Relaxed structures from a DFT study of a free-standing (-111) film of 6 cation layers cut from monoclinic (P21/c) ZrO2; bare

They can include metastable forms, forms that only their symmetry keeps from distorting, and reference structures, such as a clean host or a free molecule. Many lattices were held, and may come from another functional. Learned potentials proposed many of the starting structures, and made any amorphous part.

A film (48 O and 24 Zr atoms), relaxed in r2SCAN+rVV10:
72
Lattice="6.7597 0 0 3.2553 6.5656 0 0 0 32.3" pbc="T T F"
O 8.555 4.402 6.999
O 5.568 3.533 7.435
O 0.294 0.177 7.54
O 3.398 2.362 7.901
Zr 3.564 4.489 7.884
Zr 5.412 1.578 8.155
O 7.288 6.548 8.168
Zr 2.08 0.869 8.435
Zr 7.182 4.481 8.426
O 7.375 2.319 8.948
O 5.177 5.442 9.145
O 2.377 4.585 9.496
O 5.155 1.882 10.126
O 2.366 1.146 10.513
O 6.927 4.272 10.733
Zr 7.134 2.078 11.063
O 0.177 0.022 11.19
Zr 5.403 5.648 11.291
Zr 8.881 5.022 11.487
O 4.09 4.106 11.628
Zr 3.869 2.076 11.76
O 7.371 6.44 12.066
O 1.896 2.982 12.271
O 5.819 2.197 12.639
O 5.181 6.105 13.319
O 9.121 5.284 13.698
O 3.639 1.854 13.904
Zr 7.132 6.203 14.218
O 6.929 4.163 14.345
Zr 2.131 3.27 14.492
Zr 5.619 2.602 14.655
O 7.583 1.706 14.787
Zr 3.876 6.228 14.899
O 4.114 4.017 15.237
O 5.39 0.583 15.43
O 5.834 6.331 15.812
O 1.919 3.7 16.488
O 5.867 2.88 16.87
O 3.639 6.012 17.062
Zr 3.877 3.803 17.4
O 3.674 1.759 17.513
Zr 5.637 0.86 17.645
Zr 2.367 0.194 17.808
O 7.583 5.866 17.954
Zr 7.379 3.825 18.081
O 0.858 1.609 18.396
O 5.392 4.746 18.602
O 2.572 3.925 18.981
O 5.438 1.264 19.661
O 2.601 0.482 20.029
O 7.141 3.588 20.233
Zr 7.387 1.387 20.539
O 3.663 5.923 20.672
Zr 5.631 5.006 20.813
Zr 2.348 4.38 21.008
O 4.32 3.44 21.109
Zr 4.123 1.385 21.238
O 7.585 5.757 21.567
O 2.131 2.318 21.787
O 6.101 1.583 22.174
O 5.375 5.443 22.804
O 2.575 4.588 23.155
O 3.881 1.145 23.352
Zr 2.416 2.595 23.865
Zr 7.328 5.549 23.874
Zr 5.845 1.885 24.145
O 7.223 3.482 24.135
O 1.098 1.102 24.398
Zr 4.186 5.54 24.415
O 4.202 3.287 24.761
O 8.943 6.496 24.865
O 5.955 5.628 25.301
